Relaxed structures: Fm-3m NaF(100) on Fm-3m Tl2PtCl6(100)

9 cells of NaF(100) on 2 of Tl2PtCl6(100), with [01-1] along [001]; the film is strained by +0.6% and +0.6% in the plane and +0.1% along its normal. The learned potential PET-MAD placed the film on the substrate, for up to three pairs of terminations. DFT then relaxed up to 6 Å on each side of the interface, with the rest of the substrate held and the rest of the film rigid, and the same atoms of each slab alone.

The interface (48 Cl, 72 F, 72 Na, 8 Pt and 16 Tl atoms), relaxed in r2SCAN+rVV10:
216
Lattice="6.8572 6.8572 0 -6.8572 6.8572 0 0 0 51.2" pbc="T T F"
Cl 3.421 3.421 6.626
Cl 3.421 10.279 6.626
Tl -3.443 6.856 6.953
Tl 3.414 6.856 6.953
Cl -1.795 5.084 8.979
Cl 1.772 5.069 8.983
Cl 5.062 5.084 8.979
Cl -5.073 8.622 8.988
Cl -1.784 8.629 8.975
Cl 1.784 8.622 8.988
Cl 5.074 8.629 8.975
Pt -3.432 10.28 8.962
Pt 3.425 10.28 8.962
Cl 1.772 11.927 8.983
Cl -3.426 10.281 11.302
Cl 3.431 10.281 11.302
Tl 0.006 3.426 11.408
Tl 0.006 10.283 11.408
Tl -3.426 6.853 11.475
Tl 3.431 6.853 11.475
Cl -0.002 6.856 11.552
Cl 6.855 6.856 11.552
Pt 0 0 13.888
Cl -1.646 1.646 13.888
Cl 1.646 1.646 13.888
Cl -5.212 5.212 13.888
Cl -1.646 5.212 13.888
Cl 1.646 5.212 13.888
Cl 5.212 5.212 13.888
Pt 0 6.857 13.888
Cl -1.646 8.503 13.888
Cl 1.646 8.503 13.888
Cl 0 0 16.215
Cl 0 6.857 16.215
Tl 0 3.429 16.312
Tl -3.429 6.857 16.312
Tl 3.429 6.857 16.312
Tl 0 10.286 16.312
Cl -3.429 3.429 16.41
Cl 3.429 3.429 16.41
Cl -1.783 1.783 18.737
Cl 1.783 1.783 18.737
Pt -3.429 3.429 18.737
Pt 3.429 3.429 18.737
Cl -5.074 5.074 18.737
Cl -1.783 5.074 18.737
Cl 1.783 5.074 18.737
Cl 5.074 5.074 18.737
Cl -1.783 8.64 18.737
Cl 1.783 8.64 18.737
Cl -3.427 3.429 21.065
Tl 0.003 3.43 21.116
Cl -3.421 10.286 21.065
Tl 0.009 10.285 21.141
Tl -3.416 6.852 21.177
Tl 3.438 6.864 21.176
Cl 0.005 6.869 21.292
Cl 0.005 13.701 21.284
Cl -1.611 1.663 23.569
Cl -5.188 5.213 23.6
Cl -1.623 5.203 23.601
Cl 1.665 5.205 23.587
Pt -6.832 6.862 23.613
Pt 0.02 6.856 23.623
Cl -5.189 8.513 23.581
Cl -1.626 8.505 23.632
Cl 1.666 8.503 23.605
Cl -1.622 12.072 23.629
Tl 0.086 3.428 25.562
Tl 0.005 10.29 25.601
Cl 0.04 0.042 25.94
Cl 0.028 6.818 25.949
F 1.444 3.46 28.45
F -0.794 10.318 28.438
Na -3.092 5.754 28.537
Na 1.474 5.781 28.514
Na -5.385 7.998 28.515
Na -0.813 7.996 28.547
Na -3.112 10.32 28.534
Na -0.816 12.64 28.544
F -0.815 1.211 28.641
F -3.087 3.46 28.582
F -5.378 5.715 28.614
F -0.812 5.713 28.648
F 3.76 5.734 28.575
F -3.096 8.046 28.567
Na 3.758 8.023 28.572
F 1.477 8.067 28.615
Na 1.518 10.32 28.647
Na -0.84 3.462 28.691
Na 1.483 3.462 30.821
F 1.482 5.737 30.845
Na 3.763 5.749 30.842
F -5.376 8.043 30.844
Na -3.095 8.028 30.837
F -3.091 10.318 30.827
Na -0.81 10.319 30.823
F -0.809 12.592 30.849
Na -0.804 1.167 30.878
Na -3.093 3.463 30.87
F -0.8 3.461 30.911
F -3.093 5.745 30.863
Na -5.376 5.756 30.862
Na -0.806 5.756 30.88
F -0.809 8.046 30.851
Na 1.479 8.024 30.865
F 3.764 8.035 30.87
F 1.472 10.318 30.886
F 1.487 3.462 33.139
Na -3.091 5.749 33.141
Na 1.484 5.743 33.135
F 3.767 5.745 33.142
F -5.378 5.751 33.15
Na -5.373 8.037 33.135
F -3.09 8.034 33.141
Na -0.806 8.038 33.138
Na 3.766 8.032 33.143
Na -3.09 10.318 33.127
F -0.809 10.319 33.138
Na 1.477 10.319 33.147
Na -0.806 12.599 33.137
F -0.803 1.17 33.156
F -3.091 3.462 33.156
Na -0.801 3.461 33.156
F -0.803 5.753 33.156
F 1.479 8.029 33.15
Na -0.804 1.176 35.43
Na -3.09 3.461 35.43
F -0.804 3.461 35.43
Na 1.482 3.461 35.43
Na -5.376 5.747 35.43
F -3.09 5.747 35.43
Na -0.804 5.747 35.43
F 1.482 5.747 35.43
Na 3.767 5.747 35.43
F -5.376 8.033 35.43
Na -3.09 8.033 35.43
F -0.804 8.033 35.43
Na 1.482 8.033 35.43
F 3.767 8.033 35.43
F -3.09 10.319 35.43
Na -0.804 10.319 35.43
F 1.481 10.319 35.43
F -0.804 12.604 35.43
F -0.804 1.176 37.704
F -3.09 3.461 37.704
Na -0.804 3.461 37.704
F 1.482 3.461 37.704
F -5.376 5.747 37.704
Na -3.09 5.747 37.704
F -0.804 5.747 37.704
Na 1.482 5.747 37.704
F 3.767 5.747 37.704
Na -5.376 8.033 37.704
F -3.09 8.033 37.704
Na -0.804 8.033 37.704
F 1.482 8.033 37.704
Na 3.767 8.033 37.704
Na -3.09 10.319 37.704
F -0.804 10.319 37.704
Na 1.481 10.319 37.704
Na -0.804 12.604 37.704
Na -0.804 1.176 39.978
Na -3.09 3.461 39.978
F -0.804 3.461 39.978
Na 1.482 3.461 39.978
Na -5.376 5.747 39.978
F -3.09 5.747 39.978
Na -0.804 5.747 39.978
F 1.482 5.747 39.978
Na 3.767 5.747 39.978
F -5.376 8.033 39.978
Na -3.09 8.033 39.978
F -0.804 8.033 39.978
Na 1.482 8.033 39.978
F 3.767 8.033 39.978
F -3.09 10.319 39.978
Na -0.804 10.319 39.978
F 1.481 10.319 39.978
F -0.804 12.604 39.978
F -0.798 1.179 42.263
F -3.084 3.465 42.263
Na -0.799 3.465 42.268
F 1.488 3.465 42.263
F -5.37 5.751 42.263
Na -3.084 5.751 42.268
F -0.798 5.751 42.263
Na 1.487 5.751 42.268
F 3.773 5.751 42.263
Na -5.37 8.037 42.268
F -3.084 8.037 42.263
Na -0.798 8.037 42.268
F 1.488 8.037 42.263
Na 3.773 8.037 42.268
Na -3.084 10.322 42.268
F -0.798 10.322 42.263
Na 1.487 10.322 42.268
Na -0.798 12.608 42.268
Na -0.804 1.175 44.54
Na -3.09 3.46 44.54
Na 1.481 3.46 44.54
Na -5.376 5.746 44.54
Na -0.804 5.746 44.54
Na 3.767 5.746 44.54
Na -3.09 8.032 44.54
Na 1.481 8.032 44.54
Na -0.805 10.318 44.54
F -0.804 3.461 44.573
F -3.089 5.747 44.573
F 1.482 5.747 44.573
F -5.375 8.032 44.573
F -0.804 8.032 44.573
F 3.768 8.032 44.573
F -3.089 10.318 44.573
F 1.482 10.318 44.573
F -0.804 12.604 44.573

The strained slab of Fm-3m NaF(100) alone (72 F and 72 Na atoms), relaxed in r2SCAN+rVV10:
144
Lattice="6.8572 6.8572 0 -6.8572 6.8572 0 0 0 30.24" pbc="T T F"
F -0.801 1.175 7.122
F -3.087 3.46 7.123
Na -0.8 3.46 7.141
F 1.486 3.46 7.124
F -5.372 5.746 7.122
Na -3.087 5.746 7.138
F -0.8 5.746 7.122
Na 1.485 5.746 7.139
F 3.771 5.745 7.123
Na -5.372 8.032 7.139
F -3.086 8.032 7.123
Na -0.8 8.033 7.14
F 1.485 8.032 7.122
Na 3.771 8.032 7.139
Na -3.086 10.317 7.14
F -0.801 10.317 7.124
Na 1.484 10.317 7.14
Na -0.801 12.602 7.14
Na -0.801 1.174 9.416
Na -3.087 3.46 9.414
F -0.801 3.46 9.419
Na 1.485 3.46 9.415
Na -5.372 5.746 9.415
F -3.086 5.747 9.418
Na -0.801 5.746 9.416
F 1.485 5.746 9.419
Na 3.77 5.746 9.416
F -5.372 8.031 9.419
Na -3.087 8.031 9.415
F -0.8 8.032 9.419
Na 1.485 8.031 9.416
F 3.771 8.031 9.419
F -3.086 10.317 9.42
Na -0.801 10.317 9.416
F 1.485 10.318 9.419
F -0.801 12.604 9.419
F -0.801 1.175 11.705
F -3.086 3.461 11.704
Na -0.801 3.461 11.706
F 1.485 3.461 11.704
F -5.372 5.747 11.704
Na -3.087 5.747 11.704
F -0.801 5.747 11.705
Na 1.484 5.747 11.705
F 3.771 5.747 11.704
Na -5.372 8.033 11.705
F -3.087 8.032 11.704
Na -0.801 8.033 11.705
F 1.485 8.033 11.705
Na 3.771 8.033 11.704
Na -3.087 10.318 11.705
F -0.801 10.318 11.705
Na 1.485 10.318 11.706
Na -0.801 12.604 11.705
Na -0.8 1.176 13.99
Na -3.086 3.461 13.99
F -0.8 3.461 13.99
Na 1.486 3.461 13.99
Na -5.372 5.747 13.99
F -3.086 5.747 13.99
Na -0.8 5.747 13.99
F 1.486 5.747 13.99
Na 3.771 5.747 13.99
F -5.372 8.033 13.99
Na -3.086 8.033 13.99
F -0.8 8.033 13.99
Na 1.486 8.033 13.99
F 3.771 8.033 13.99
F -3.086 10.319 13.99
Na -0.8 10.319 13.99
F 1.486 10.319 13.99
F -0.8 12.604 13.99
F -0.8 1.176 16.264
F -3.086 3.461 16.264
Na -0.8 3.461 16.264
F 1.486 3.461 16.264
F -5.372 5.747 16.264
Na -3.086 5.747 16.264
F -0.8 5.747 16.264
Na 1.486 5.747 16.264
F 3.771 5.747 16.264
Na -5.372 8.033 16.264
F -3.086 8.033 16.264
Na -0.8 8.033 16.264
F 1.486 8.033 16.264
Na 3.771 8.033 16.264
Na -3.086 10.319 16.264
F -0.8 10.319 16.264
Na 1.486 10.319 16.264
Na -0.8 12.604 16.264
Na -0.8 1.176 18.538
Na -3.086 3.461 18.538
F -0.8 3.461 18.538
Na 1.486 3.461 18.538
Na -5.372 5.747 18.538
F -3.086 5.747 18.538
Na -0.8 5.747 18.538
F 1.486 5.747 18.538
Na 3.771 5.747 18.538
F -5.372 8.033 18.538
Na -3.086 8.033 18.538
F -0.8 8.033 18.538
Na 1.486 8.033 18.538
F 3.771 8.033 18.538
F -3.086 10.319 18.538
Na -0.8 10.319 18.538
F 1.486 10.319 18.538
F -0.8 12.604 18.538
F -0.794 1.179 20.823
F -3.08 3.465 20.823
Na -0.794 3.465 20.828
F 1.492 3.465 20.823
F -5.365 5.751 20.823
Na -3.08 5.751 20.828
F -0.794 5.751 20.823
Na 1.491 5.751 20.828
F 3.777 5.751 20.823
Na -5.366 8.037 20.828
F -3.08 8.037 20.823
Na -0.794 8.037 20.828
F 1.492 8.037 20.823
Na 3.777 8.037 20.828
Na -3.08 10.322 20.828
F -0.794 10.322 20.823
Na 1.491 10.322 20.828
Na -0.794 12.608 20.828
Na -0.8 1.175 23.1
Na -3.086 3.46 23.1
F -0.8 3.461 23.133
Na 1.485 3.46 23.1
Na -5.372 5.746 23.1
F -3.085 5.747 23.133
Na -0.8 5.746 23.1
F 1.486 5.747 23.133
Na 3.771 5.746 23.1
F -5.371 8.032 23.133
Na -3.086 8.032 23.1
F -0.8 8.032 23.133
Na 1.485 8.032 23.1
F 3.772 8.032 23.133
F -3.085 10.318 23.133
Na -0.8 10.318 23.1
F 1.486 10.318 23.133
F -0.8 12.604 23.133
